Relaxed structures from a DFT study of the coincidence interface of NiAl(110) with N-terminated wurtzite AlN(000-1)

They can include metastable forms and reference structures, such as a clean host or a free molecule. Learned potentials proposed many of the starting structures, and made any amorphous part.

A slab (Al73N44Ni29), relaxed in r2SCAN with the first 22 atoms held:
146
Lattice="0 8.0993 0 -11.4542 0 0 0 0 28.3865" pbc="T T F"
N -9.719 0.491 21.797
N -1.388 1.227 21.797
N -4.512 1.963 21.797
N -7.636 2.7 21.797
N -10.76 3.436 21.797
N -2.43 4.172 21.797
N -5.554 4.909 21.797
N -8.677 5.645 21.797
N -0.347 6.381 21.797
N -3.471 7.118 21.797
N -6.595 7.854 21.797
Al 0 0 22.387
Al -3.124 0.736 22.387
Al -6.248 1.473 22.387
Al -9.372 2.209 22.387
Al -1.041 2.945 22.387
Al -4.165 3.682 22.387
Al -7.289 4.418 22.387
Al -10.413 5.154 22.387
Al -2.083 5.89 22.387
Al -5.206 6.627 22.387
Al -8.33 7.363 22.387
Al -6.883 0.302 6.514
Al -3.971 0.297 6.465
Al -1.057 0.295 6.546
Al -6.871 4.333 6.51
Al -3.95 4.34 6.461
Al -9.68 0.294 6.603
Al -9.717 4.335 6.583
Al -1.051 4.334 6.566
Ni -5.465 6.37 6.628
Ni -2.47 6.364 6.644
Ni -5.428 2.329 6.654
Ni -2.488 2.31 6.675
Ni -11.082 6.371 6.744
Ni -8.313 6.361 6.713
Ni -11.081 2.307 6.787
Ni -8.309 2.323 6.756
Al -3.967 6.372 8.447
Al -3.959 2.312 8.512
Ni -5.43 0.296 8.579
Ni -2.541 0.288 8.593
Al -6.83 2.309 8.599
Al -1.097 2.33 8.649
Ni -5.394 4.343 8.57
Ni -2.532 4.341 8.621
Al -6.878 6.355 8.576
Al -1.077 6.365 8.619
Ni -11.112 0.302 8.715
Ni -8.286 4.324 8.667
Al -9.703 6.364 8.714
Ni -8.244 0.281 8.796
Al -9.665 2.3 8.758
Ni -11.081 4.336 8.789
Ni -5.346 6.291 10.355
Ni -5.33 2.32 10.476
Ni -2.627 6.385 10.463
Al -4.046 0.285 10.612
Al -1.213 0.33 10.629
Ni -2.634 2.338 10.566
Al -6.744 4.361 10.618
Al -3.961 4.39 10.662
Al -1.154 4.387 10.67
Ni -8.289 6.279 10.696
Al -6.758 0.121 10.799
Al -9.681 0.254 10.763
Ni -8.02 2.238 10.77
Ni -11.169 2.323 10.777
Al -9.663 4.306 10.799
Ni -11.206 6.395 10.785
Ni -5.075 7.168 12.44
Ni -3.973 3.031 12.542
Ni -11.346 0.239 12.566
Ni -2.804 0.674 12.556
Al -9.538 2.206 12.584
Al -6.313 2.183 12.589
Al -1.237 2.482 12.584
Ni -7.957 4.189 12.572
Al -1.705 6.539 12.58
Al -9.608 6.466 12.879
N -2.025 5.966 14.346
N -5.222 6.715 14.343
N -8.463 7.347 14.349
N -6.32 1.564 14.373
N -1.04 3.001 14.388
N -4.176 3.711 14.356
N -7.326 4.465 14.428
N -10.353 5.302 14.398
N -3.114 0.796 14.5
N -9.422 2.273 14.453
N -0.007 0.069 14.551
Al -2.442 4.199 14.849
Al -5.553 4.934 14.792
Al -6.666 7.845 14.767
Al -4.522 1.96 14.924
Al -10.767 3.536 14.911
Al -3.486 7.134 14.885
Al -9.728 0.497 14.987
Al -1.383 1.232 15.005
Al -7.67 2.741 14.984
Al -0.306 6.408 15.009
Al -8.621 5.633 15.07
N -10.765 3.463 16.846
N -2.43 4.181 16.807
N -5.551 4.907 16.795
N -3.467 7.103 16.836
N -6.619 7.854 16.778
N -9.707 0.498 16.905
N -1.384 1.242 16.914
N -4.529 1.956 16.852
N -7.648 2.697 16.887
N -8.662 5.638 16.947
N -0.347 6.375 16.91
Al -4.182 3.728 17.348
Al -5.231 6.668 17.326
Al -0.008 0.049 17.414
Al -3.145 0.77 17.375
Al -6.268 1.493 17.377
Al -9.396 2.265 17.412
Al -1.06 3.01 17.394
Al -7.264 4.451 17.409
Al -10.421 5.199 17.438
Al -2.108 5.927 17.398
Al -8.325 7.417 17.416
N -0.016 0.064 19.338
N -3.146 0.797 19.315
N -6.266 1.526 19.312
N -9.395 2.281 19.334
N -1.06 3.02 19.323
N -4.18 3.745 19.298
N -7.29 4.474 19.332
N -10.428 5.218 19.348
N -2.106 5.952 19.325
N -5.229 6.69 19.289
N -8.338 7.43 19.337
Al -1.4 1.252 19.846
Al -4.52 1.986 19.841
Al -5.548 4.933 19.849
Al -3.486 7.139 19.845
Al -9.722 0.514 19.859
Al -7.637 2.716 19.855
Al -10.771 3.46 19.871
Al -2.442 4.195 19.858
Al -8.672 5.664 19.855
Al -0.358 6.404 19.86
Al -6.592 7.871 19.859

A slab (Al74N44Ni30), relaxed in r2SCAN with the first 22 atoms held:
148
Lattice="0 8.0993 0 -11.4542 0 0 0 0 28.3865" pbc="T T F"
N -9.719 0.491 21.797
N -1.388 1.227 21.797
N -4.512 1.963 21.797
N -7.636 2.7 21.797
N -10.76 3.436 21.797
N -2.43 4.172 21.797
N -5.554 4.909 21.797
N -8.677 5.645 21.797
N -0.347 6.381 21.797
N -3.471 7.118 21.797
N -6.595 7.854 21.797
Al 0 0 22.387
Al -3.124 0.736 22.387
Al -6.248 1.473 22.387
Al -9.372 2.209 22.387
Al -1.041 2.945 22.387
Al -4.165 3.682 22.387
Al -7.289 4.418 22.387
Al -10.413 5.154 22.387
Al -2.083 5.89 22.387
Al -5.206 6.627 22.387
Al -8.33 7.363 22.387
Al -7.941 0.003 6.411
Al -7.952 4.073 6.402
Al -10.846 0.004 6.455
Al -5.055 0.003 6.491
Al -2.241 0.003 6.524
Ni -9.44 2.043 6.548
Al -10.869 4.072 6.454
Al -5.042 4.069 6.473
Al -2.233 4.072 6.526
Ni -6.452 2.037 6.556
Ni -0.854 2.038 6.636
Ni -9.419 6.086 6.618
Ni -6.471 6.081 6.628
Ni -3.618 2.033 6.659
Ni -3.632 6.087 6.733
Ni -0.84 6.094 6.703
Al -7.948 2.04 8.363
Ni -9.366 0.006 8.543
Al -10.838 2.032 8.491
Al -5.083 2.037 8.534
Ni -9.385 4.06 8.517
Ni -6.519 4.063 8.526
Al -7.943 6.083 8.474
Ni -6.539 0.008 8.585
Ni -0.784 0.024 8.604
Al -10.831 6.078 8.564
Al -5.09 6.102 8.614
Ni -3.638 0.023 8.684
Al -2.232 2.035 8.65
Ni -0.83 4.046 8.661
Ni -3.667 4.059 8.661
Al -2.216 6.084 8.693
Ni -9.309 2.019 10.329
Ni -6.643 2.072 10.381
Ni -9.323 6.059 10.449
Al -10.746 4.013 10.55
Ni -6.627 6.116 10.544
Al -2.123 0.003 10.641
Al -5.167 0.056 10.614
Al -8.011 4.052 10.569
Al -5.216 4.107 10.595
Al -10.697 8.074 10.578
Al -7.951 0.066 10.665
Ni -0.657 1.976 10.662
Ni -3.796 2.06 10.675
Al -2.279 4.045 10.677
Ni -3.711 6.139 10.747
Ni -0.647 6.023 10.774
Ni -0.517 0.037 12.524
Ni -3.577 0.11 12.455
Al -10.25 2.072 12.46
Al -5.694 2.065 12.501
Ni -3.934 3.939 12.545
Ni -0.7 3.867 12.459
Ni -6.766 4.494 12.509
Ni -8.091 6.706 12.515
Al -10.45 5.844 12.561
Al -2.175 6.039 12.628
Al -5.242 6.319 12.586
Al -2.254 2.076 12.677
N -9.477 2.236 14.224
N -6.195 1.561 14.285
N -3.099 0.851 14.374
N -1.121 2.989 14.362
N -7.293 4.45 14.415
N -10.444 5.27 14.397
N -8.322 7.404 14.362
N -0.028 0.053 14.458
N -4.156 3.753 14.521
N -2.1 5.972 14.52
N -5.215 6.672 14.456
Al -7.676 2.695 14.784
Al -6.597 7.894 14.847
Al -9.714 0.465 14.866
Al -10.797 3.478 14.866
Al -8.647 5.653 14.909
Al -1.348 1.222 15.013
Al -4.485 2.002 14.986
Al -2.439 4.206 14.981
Al -5.563 4.891 14.972
Al -0.362 6.427 15.006
Al -3.474 7.18 14.951
N -9.712 0.488 16.815
N -7.655 2.676 16.767
N -10.761 3.437 16.801
N -8.675 5.636 16.843
N -6.594 7.872 16.807
N -1.387 1.236 16.9
N -4.515 1.959 16.885
N -2.415 4.176 16.902
N -5.557 4.907 16.892
N -0.342 6.381 16.905
N -3.474 7.14 16.874
Al -11.444 0.045 17.407
Al -3.139 0.785 17.437
Al -6.279 1.516 17.379
Al -9.383 2.243 17.361
Al -1.039 3 17.417
Al -4.174 3.729 17.407
Al -7.31 4.434 17.362
Al -10.412 5.189 17.393
Al -2.099 5.944 17.414
Al -5.232 6.681 17.383
Al -8.332 7.404 17.359
N -0.006 0.065 19.326
N -3.139 0.804 19.343
N -6.273 1.539 19.308
N -9.388 2.269 19.296
N -1.046 3.011 19.331
N -4.18 3.745 19.33
N -7.311 4.468 19.302
N -10.424 5.208 19.317
N -2.102 5.96 19.334
N -5.23 6.697 19.316
N -8.344 7.424 19.299
Al -5.566 4.931 19.847
Al -8.677 5.663 19.849
Al -9.715 0.51 19.856
Al -1.386 1.249 19.866
Al -4.525 1.988 19.862
Al -7.646 2.72 19.859
Al -10.756 3.454 19.867
Al -2.433 4.196 19.862
Al -0.348 6.4 19.857
Al -3.483 7.14 19.866
Al -6.605 7.878 19.856

A slab (Al74N44Ni30), relaxed in r2SCAN with the first 22 atoms held:
148
Lattice="0 8.0993 0 -11.4542 0 0 0 0 28.3865" pbc="T T F"
N -9.719 0.491 21.797
N -1.388 1.227 21.797
N -4.512 1.963 21.797
N -7.636 2.7 21.797
N -10.76 3.436 21.797
N -2.43 4.172 21.797
N -5.554 4.909 21.797
N -8.677 5.645 21.797
N -0.347 6.381 21.797
N -3.471 7.118 21.797
N -6.595 7.854 21.797
Al 0 0 22.387
Al -3.124 0.736 22.387
Al -6.248 1.473 22.387
Al -9.372 2.209 22.387
Al -1.041 2.945 22.387
Al -4.165 3.682 22.387
Al -7.289 4.418 22.387
Al -10.413 5.154 22.387
Al -2.083 5.89 22.387
Al -5.206 6.627 22.387
Al -8.33 7.363 22.387
Al -9.034 0.019 6.426
Al -3.429 0.014 6.424
Al -0.497 0.023 6.406
Al -0.481 4.05 6.416
Al -3.386 4.058 6.421
Al -6.233 0.015 6.506
Al -9.07 4.051 6.455
Al -6.25 4.058 6.487
Ni -10.461 6.087 6.548
Ni -1.984 6.093 6.541
Ni -10.459 2.024 6.633
Ni -4.848 2.047 6.638
Ni -1.96 2.035 6.587
Ni -7.626 6.083 6.635
Ni -4.844 6.078 6.645
Ni -7.658 2.043 6.697
Al -0.5 6.088 8.382
Ni -1.979 0.017 8.48
Al -3.391 2.027 8.499
Al -0.489 2.047 8.48
Ni -1.936 4.065 8.52
Al -9.076 6.077 8.519
Al -3.367 6.084 8.497
Ni -10.477 8.098 8.463
Al -9.093 2.044 8.628
Al -6.245 2.028 8.617
Ni -10.499 4.063 8.583
Ni -7.655 4.076 8.632
Ni -4.795 4.062 8.578
Al -6.224 6.084 8.623
Ni -7.665 8.096 8.641
Ni -4.821 8.093 8.682
Al -0.495 0.019 10.368
Ni -1.939 2.01 10.432
Ni -10.596 6.121 10.405
Ni -1.865 6.113 10.394
Al -0.503 4.14 10.536
Al -9.178 0.041 10.563
Ni -4.777 2.035 10.559
Al -9.118 4.039 10.639
Al -3.266 3.965 10.565
Al -6.173 4.081 10.614
Ni -4.617 6.009 10.632
Ni -7.741 6.053 10.615
Al -3.392 0.013 10.667
Ni -10.662 2.109 10.68
Ni -7.634 2.053 10.743
Al -6.277 8.068 10.689
Ni -1.727 8.02 12.299
Ni -10.774 0.075 12.424
Ni -3.37 1.599 12.549
Al -0.854 2.271 12.499
Ni -4.59 3.99 12.495
Ni -7.529 4.265 12.543
Al -2.806 5.803 12.477
Al -9.178 1.988 12.568
Al -6.118 1.977 12.606
Al -9.762 5.821 12.561
Al -5.923 6.212 12.614
Ni -8.052 7.606 12.558
N -0.998 2.962 14.288
N -10.364 5.258 14.305
N -2.171 5.924 14.282
N -0.018 0.05 14.368
N -3.154 0.824 14.413
N -9.363 2.261 14.428
N -5.284 6.661 14.384
N -6.254 1.57 14.451
N -4.193 3.758 14.461
N -7.312 4.475 14.527
N -8.323 7.442 14.528
Al -0.374 6.393 14.806
Al -9.733 0.487 14.936
Al -1.397 1.211 14.932
Al -10.726 3.489 14.864
Al -2.43 4.142 14.862
Al -3.532 7.165 14.889
Al -4.503 2.004 14.959
Al -7.637 2.733 15
Al -5.561 4.899 14.999
Al -8.632 5.682 15.013
Al -6.595 7.904 14.952
N -1.383 1.225 16.847
N -10.759 3.454 16.803
N -2.406 4.157 16.805
N -0.364 6.37 16.776
N -3.475 7.112 16.819
N -9.734 0.496 16.87
N -4.507 1.965 16.885
N -7.641 2.692 16.909
N -5.549 4.91 16.911
N -8.686 5.651 16.912
N -6.577 7.865 16.885
Al -0.018 0.022 17.373
Al -3.132 0.772 17.385
Al -6.25 1.519 17.426
Al -9.4 2.255 17.397
Al -1.038 2.985 17.379
Al -4.156 3.724 17.392
Al -7.303 4.459 17.423
Al -10.443 5.205 17.386
Al -2.095 5.922 17.356
Al -5.213 6.674 17.413
Al -8.338 7.424 17.396
N -0.022 0.051 19.307
N -3.134 0.791 19.314
N -6.26 1.54 19.342
N -9.4 2.277 19.323
N -1.053 3.005 19.307
N -4.167 3.744 19.32
N -7.306 4.483 19.341
N -10.442 5.219 19.313
N -2.098 5.948 19.294
N -5.215 6.692 19.332
N -8.346 7.435 19.326
Al -9.73 0.512 19.853
Al -1.39 1.244 19.852
Al -4.509 1.983 19.858
Al -7.646 2.721 19.861
Al -10.769 3.461 19.864
Al -2.428 4.192 19.857
Al -5.552 4.927 19.857
Al -8.688 5.671 19.852
Al -0.359 6.4 19.86
Al -3.47 7.135 19.86
Al -6.598 7.876 19.864

A slab (Al75N44Ni31), relaxed in r2SCAN with the first 22 atoms held:
150
Lattice="0 8.0993 0 -11.4542 0 0 0 0 28.3865" pbc="T T F"
N -9.719 0.491 21.797
N -1.388 1.227 21.797
N -4.512 1.963 21.797
N -7.636 2.7 21.797
N -10.76 3.436 21.797
N -2.43 4.172 21.797
N -5.554 4.909 21.797
N -8.677 5.645 21.797
N -0.347 6.381 21.797
N -3.471 7.118 21.797
N -6.595 7.854 21.797
Al 0 0 22.387
Al -3.124 0.736 22.387
Al -6.248 1.473 22.387
Al -9.372 2.209 22.387
Al -1.041 2.945 22.387
Al -4.165 3.682 22.387
Al -7.289 4.418 22.387
Al -10.413 5.154 22.387
Al -2.083 5.89 22.387
Al -5.206 6.627 22.387
Al -8.33 7.363 22.387
Al -11.039 8.01 6.335
Al -8.108 8 6.34
Al -2.461 8.014 6.349
Al -11.03 3.985 6.379
Al -8.145 3.989 6.37
Al -5.259 3.981 6.405
Al -2.433 3.983 6.402
Al -5.257 8.007 6.384
Ni -9.585 1.942 6.463
Ni -6.661 1.945 6.485
Ni -3.842 1.953 6.544
Ni -1.057 1.954 6.506
Ni -9.592 6 6.563
Ni -6.668 5.984 6.594
Ni -3.833 5.989 6.623
Ni -1.034 6.005 6.591
Al -8.134 1.945 8.335
Al -11.046 1.952 8.361
Ni -9.569 8.014 8.388
Ni -1.052 8.054 8.4
Al -5.272 1.948 8.454
Al -2.449 1.958 8.509
Ni -9.558 3.975 8.526
Ni -6.718 3.978 8.517
Ni -1.022 3.961 8.545
Al -11.023 5.974 8.478
Al -8.143 5.996 8.468
Al -5.258 5.995 8.544
Ni -6.669 7.995 8.5
Ni -3.864 3.971 8.572
Al -2.404 5.986 8.568
Ni -3.834 8.026 8.552
Ni -9.62 1.892 10.244
Ni -6.767 1.99 10.337
Al -11.052 7.985 10.292
Al -8.108 0.03 10.417
Ni -0.957 1.902 10.518
Al -10.99 3.913 10.49
Ni -9.541 5.999 10.505
Ni -6.75 6.034 10.519
Al -2.328 7.991 10.513
Ni -3.958 1.944 10.596
Al -8.207 3.933 10.608
Al -2.455 3.935 10.58
Al -5.351 4.01 10.572
Ni -3.798 6.008 10.645
Al -5.313 8.033 10.552
Ni -0.894 5.909 10.67
Ni -9.687 7.989 12.096
Ni -8.276 2.081 12.276
Al -10.664 2.038 12.45
Ni -3.718 8.026 12.363
Ni -0.676 8.032 12.441
Al -5.773 1.974 12.489
Ni -0.978 3.682 12.457
Ni -3.982 3.861 12.526
Ni -6.87 4.343 12.53
Al -10.771 5.651 12.532
Al -7.996 6.474 12.486
Al -2.497 1.873 12.565
Al -2.287 5.923 12.608
Al -5.224 6.121 12.551
N -9.456 2.256 14.195
N -3.109 0.855 14.315
N -6.184 1.516 14.335
N -8.296 7.329 14.269
N -0.052 0.064 14.413
N -1.068 3.025 14.45
N -10.451 5.287 14.398
N -5.221 6.646 14.418
N -4.164 3.746 14.529
N -7.309 4.486 14.493
N -2.121 5.97 14.51
Al -9.717 0.466 14.804
Al -7.652 2.707 14.778
Al -10.774 3.502 14.883
Al -3.483 7.181 14.925
Al -6.574 7.864 14.871
Al -1.36 1.253 14.977
Al -4.483 1.999 14.982
Al -2.437 4.198 14.975
Al -5.56 4.886 14.994
Al -8.688 5.63 14.992
Al -0.386 6.44 14.995
N -9.704 0.481 16.767
N -7.645 2.674 16.774
N -10.739 3.439 16.818
N -6.603 7.855 16.808
N -1.388 1.233 16.878
N -4.507 1.954 16.885
N -2.419 4.179 16.906
N -5.552 4.907 16.907
N -8.688 5.646 16.88
N -0.348 6.386 16.894
N -3.482 7.148 16.854
Al -11.445 0.05 17.389
Al -3.133 0.784 17.434
Al -6.272 1.511 17.373
Al -9.372 2.236 17.354
Al -1.037 2.999 17.397
Al -4.169 3.724 17.412
Al -7.306 4.432 17.37
Al -10.429 5.191 17.414
Al -2.107 5.947 17.406
Al -5.227 6.678 17.393
Al -8.339 7.411 17.383
N -0.002 0.067 19.312
N -3.135 0.802 19.34
N -6.27 1.535 19.304
N -9.385 2.263 19.291
N -1.044 3.009 19.321
N -4.18 3.743 19.333
N -7.312 4.468 19.306
N -10.43 5.211 19.326
N -2.104 5.963 19.328
N -5.228 6.698 19.319
N -8.346 7.428 19.307
Al -5.564 4.929 19.849
Al -9.718 0.512 19.865
Al -1.384 1.25 19.864
Al -4.523 1.986 19.863
Al -7.644 2.716 19.858
Al -10.757 3.45 19.864
Al -2.431 4.195 19.858
Al -8.679 5.663 19.854
Al -0.352 6.405 19.859
Al -3.481 7.141 19.871
Al -6.603 7.879 19.862

A slab (Al81N44Ni37), relaxed in r2SCAN with the first 22 atoms held:
162
Lattice="0 8.0993 0 -11.4542 0 0 0 0 28.3865" pbc="T T F"
N -4.859 0.245 21.797
N -7.983 0.982 21.797
N -11.107 1.718 21.797
N -2.777 2.454 21.797
N -5.901 3.191 21.797
N -9.024 3.927 21.797
N -0.694 4.663 21.797
N -3.818 5.4 21.797
N -6.942 6.136 21.797
N -10.066 6.872 21.797
N -1.735 7.608 21.797
Al 0 0 22.387
Al -3.124 0.736 22.387
Al -6.248 1.473 22.387
Al -9.372 2.209 22.387
Al -1.041 2.945 22.387
Al -4.165 3.682 22.387
Al -7.289 4.418 22.387
Al -10.413 5.154 22.387
Al -2.083 5.89 22.387
Al -5.206 6.627 22.387
Al -8.33 7.363 22.387
Al -10.505 1.896 4.486
Al -7.613 1.896 4.481
Al -4.721 1.894 4.488
Al -1.884 1.897 4.494
Al -10.494 5.946 4.506
Al -7.613 5.946 4.507
Al -4.734 5.949 4.501
Al -1.885 5.947 4.507
Ni -9.075 3.922 4.671
Ni -6.158 3.92 4.662
Ni -3.292 3.924 4.69
Ni -0.473 3.921 4.697
Ni -9.061 7.971 4.667
Ni -6.165 7.971 4.671
Ni -3.299 7.972 4.693
Ni -0.471 7.968 4.687
Ni -9.071 1.893 6.555
Ni -6.152 1.9 6.557
Ni -3.291 1.904 6.632
Ni -0.479 1.884 6.631
Al -10.494 3.923 6.611
Al -7.621 3.927 6.559
Al -4.736 3.925 6.591
Al -1.879 3.921 6.643
Ni -9.068 5.948 6.63
Ni -6.161 5.946 6.625
Ni -3.301 5.943 6.633
Ni -0.473 5.946 6.638
Al -10.487 7.963 6.598
Al -7.608 7.965 6.574
Al -4.737 7.97 6.601
Al -1.889 7.97 6.631
Al -7.61 1.889 8.485
Al -10.468 1.893 8.577
Al -4.739 1.898 8.599
Ni -9.047 3.932 8.615
Ni -6.195 3.912 8.579
Al -7.596 5.948 8.594
Al -4.774 5.946 8.646
Ni -9.039 7.956 8.613
Ni -6.159 7.979 8.628
Al -1.877 1.911 8.7
Ni -3.337 3.907 8.654
Ni -0.436 3.912 8.702
Al -10.488 5.944 8.664
Al -1.898 5.951 8.661
Ni -3.327 7.984 8.664
Ni -0.449 7.984 8.655
Ni -8.963 1.881 10.451
Ni -6.249 1.897 10.468
Ni -8.899 5.921 10.611
Ni -3.387 5.871 10.616
Ni -0.22 1.914 10.691
Ni -3.441 1.958 10.683
Al -7.62 3.857 10.65
Al -1.895 3.937 10.698
Al -10.441 3.988 10.728
Al -4.886 3.968 10.676
Ni -6.319 5.95 10.697
Ni -0.547 6.015 10.683
Al -10.381 7.852 10.699
Al -4.746 7.927 10.734
Al -7.591 8.015 10.68
Al -1.886 8.072 10.681
Al -9.951 1.787 12.493
Ni -10.482 5.573 12.513
Ni -0.341 0.013 12.558
Al -5.299 1.739 12.579
Ni -3.585 3.697 12.579
Al -2.137 6.123 12.611
Ni -4.8 6.348 12.588
Ni -3.21 0.43 12.656
Al -1.519 2.18 12.655
Al -8.03 5.848 12.83
N -6.169 1.489 14.27
N -9.407 2.103 14.269
N -7.354 4.503 14.275
N -8.242 7.201 14.302
N -1.08 2.826 14.418
N -10.412 5.084 14.388
N -4.159 3.634 14.465
N -2.046 5.821 14.464
N -5.168 6.564 14.495
N -11.431 8.017 14.51
N -3.098 0.66 14.605
Al -7.935 0.915 14.739
Al -9.042 3.892 14.833
Al -5.954 3.286 14.854
Al -0.685 4.603 14.897
Al -10.038 6.842 14.9
Al -4.85 0.22 14.952
Al -11.137 1.665 14.988
Al -2.832 2.437 15.032
Al -3.807 5.384 14.961
Al -1.712 7.586 15.007
Al -6.867 6.134 15.057
N -7.977 0.973 16.731
N -5.936 3.219 16.807
N -9.021 3.901 16.792
N -0.684 4.643 16.844
N -10.04 6.863 16.848
N -4.888 0.262 16.885
N -11.1 1.718 16.884
N -2.786 2.467 16.931
N -3.809 5.405 16.898
N -6.935 6.137 16.925
N -1.726 7.594 16.927
Al -3.121 0.687 17.399
Al -6.259 1.452 17.362
Al -9.34 2.154 17.363
Al -1.027 2.903 17.422
Al -4.182 3.649 17.4
Al -7.302 4.371 17.4
Al -10.389 5.098 17.359
Al -2.056 5.828 17.413
Al -5.18 6.595 17.423
Al -8.316 7.34 17.386
Al -11.425 8.04 17.397
N -3.113 0.67 19.332
N -6.247 1.422 19.301
N -9.344 2.142 19.299
N -1.019 2.879 19.338
N -4.168 3.619 19.328
N -7.284 4.356 19.322
N -10.388 5.085 19.304
N -2.058 5.814 19.338
N -5.188 6.568 19.341
N -8.312 7.316 19.315
N -11.427 8.031 19.327
Al -2.778 2.433 19.85
Al -1.728 7.584 19.849
Al -4.861 0.234 19.853
Al -7.978 0.966 19.866
Al -11.093 1.691 19.853
Al -5.907 3.173 19.863
Al -9.023 3.901 19.858
Al -0.679 4.638 19.863
Al -3.812 5.377 19.86
Al -6.939 6.12 19.851
Al -10.055 6.846 19.852

A slab (Al82N44Ni38), relaxed in r2SCAN with the first 22 atoms held:
164
Lattice="0 8.0993 0 -11.4542 0 0 0 0 28.3865" pbc="T T F"
N -4.859 0.245 21.797
N -7.983 0.982 21.797
N -11.107 1.718 21.797
N -2.777 2.454 21.797
N -5.901 3.191 21.797
N -9.024 3.927 21.797
N -0.694 4.663 21.797
N -3.818 5.4 21.797
N -6.942 6.136 21.797
N -10.066 6.872 21.797
N -1.735 7.608 21.797
Al 0 0 22.387
Al -3.124 0.736 22.387
Al -6.248 1.473 22.387
Al -9.372 2.209 22.387
Al -1.041 2.945 22.387
Al -4.165 3.682 22.387
Al -7.289 4.418 22.387
Al -10.413 5.154 22.387
Al -2.083 5.89 22.387
Al -5.206 6.627 22.387
Al -8.33 7.363 22.387
Al -10.812 2.356 4.427
Al -7.912 2.352 4.412
Al -5.072 2.354 4.416
Al -2.245 2.356 4.407
Al -10.812 6.4 4.44
Al -7.913 6.402 4.432
Al -5.07 6.403 4.436
Al -2.246 6.402 4.429
Ni -9.342 0.325 4.599
Ni -6.478 0.328 4.621
Ni -3.667 0.331 4.619
Ni -0.823 0.327 4.592
Ni -9.349 4.379 4.604
Ni -6.481 4.378 4.619
Ni -3.661 4.379 4.629
Ni -0.825 4.381 4.612
Al -10.811 0.326 6.474
Al -7.905 0.324 6.528
Al -2.245 0.328 6.533
Ni -9.331 2.348 6.497
Ni -6.463 2.354 6.542
Ni -0.845 2.356 6.496
Al -10.816 4.384 6.492
Al -7.923 4.38 6.524
Ni -9.342 6.403 6.539
Ni -0.834 6.412 6.54
Al -5.072 0.326 6.571
Ni -3.675 2.358 6.554
Al -5.068 4.381 6.568
Al -2.24 4.385 6.559
Ni -6.47 6.395 6.577
Ni -3.669 6.405 6.597
Al -10.816 2.355 8.399
Ni -9.373 0.331 8.493
Ni -0.788 0.328 8.503
Al -7.909 2.362 8.513
Ni -9.39 4.391 8.518
Al -10.823 6.408 8.486
Ni -6.47 0.342 8.607
Ni -3.65 0.335 8.606
Al -2.233 2.353 8.551
Ni -6.506 4.367 8.557
Ni -3.672 4.372 8.63
Ni -0.779 4.39 8.556
Al -7.911 6.413 8.562
Al -2.23 6.395 8.607
Al -5.073 2.357 8.654
Al -5.086 6.408 8.67
Ni -9.447 2.377 10.344
Ni -0.667 2.32 10.398
Ni -9.429 6.438 10.446
Al -8.005 0.381 10.535
Al -10.749 0.341 10.562
Al -2.099 0.285 10.58
Al -10.811 4.333 10.646
Al -2.151 4.339 10.604
Al -8.052 4.425 10.562
Al -5.181 4.389 10.626
Ni -0.687 6.374 10.557
Al -5.024 0.35 10.662
Ni -3.505 2.333 10.696
Ni -6.66 2.423 10.688
Ni -3.604 6.351 10.745
Ni -6.648 6.476 10.773
Ni -6.604 0.509 12.458
Ni -3.365 0.453 12.546
Al -8.496 2.348 12.464
Al -1.612 2.32 12.509
Ni -3.748 4.288 12.464
Ni -6.785 4.379 12.523
Ni -10.658 5.789 12.512
Ni -0.539 8.013 12.509
Al -2.077 6.193 12.585
Al -5.124 6.458 12.631
Al -8.302 6.63 12.559
Al -5.067 2.311 12.667
N -9.266 2.178 14.225
N -1.1 2.852 14.283
N -6.168 1.429 14.351
N -4.19 3.57 14.387
N -10.423 5.11 14.364
N -8.299 7.246 14.386
N 0.001 8.064 14.413
N -3.134 0.663 14.522
N -7.266 4.363 14.462
N -2.077 5.841 14.454
N -5.192 6.542 14.525
Al -11.07 1.719 14.783
Al -0.696 4.618 14.846
Al -7.948 0.938 14.865
Al -9.031 3.95 14.869
Al -10.099 6.862 14.904
Al -4.851 0.209 14.979
Al -2.809 2.415 14.99
Al -5.94 3.197 15.011
Al -3.816 5.336 14.956
Al -6.93 6.088 15.007
Al -1.728 7.622 14.971
N -7.982 0.979 16.798
N -11.089 1.74 16.766
N -9.033 3.927 16.816
N -0.697 4.644 16.806
N -10.068 6.88 16.84
N -4.876 0.242 16.901
N -2.775 2.457 16.888
N -5.904 3.181 16.9
N -3.816 5.377 16.878
N -6.95 6.135 16.906
N -1.733 7.607 16.891
Al -3.117 0.686 17.406
Al -6.25 1.417 17.418
Al -9.362 2.173 17.361
Al -1.011 2.9 17.379
Al -4.152 3.632 17.436
Al -7.3 4.371 17.406
Al -10.413 5.113 17.357
Al -2.058 5.834 17.384
Al -5.192 6.573 17.414
Al -8.332 7.327 17.393
Al -11.434 8.081 17.359
N -3.109 0.671 19.33
N -6.244 1.407 19.332
N -9.356 2.147 19.296
N -1.016 2.878 19.309
N -4.151 3.613 19.343
N -7.284 4.353 19.326
N -10.4 5.093 19.299
N -2.059 5.819 19.317
N -5.188 6.557 19.334
N -8.32 7.309 19.317
N -11.433 8.048 19.301
Al -10.067 6.853 19.848
Al -1.724 7.586 19.846
Al -4.856 0.222 19.861
Al -7.988 0.963 19.867
Al -11.097 1.697 19.859
Al -2.765 2.429 19.861
Al -5.903 3.169 19.866
Al -9.029 3.907 19.855
Al -0.685 4.639 19.856
Al -3.807 5.377 19.865
Al -6.942 6.116 19.856
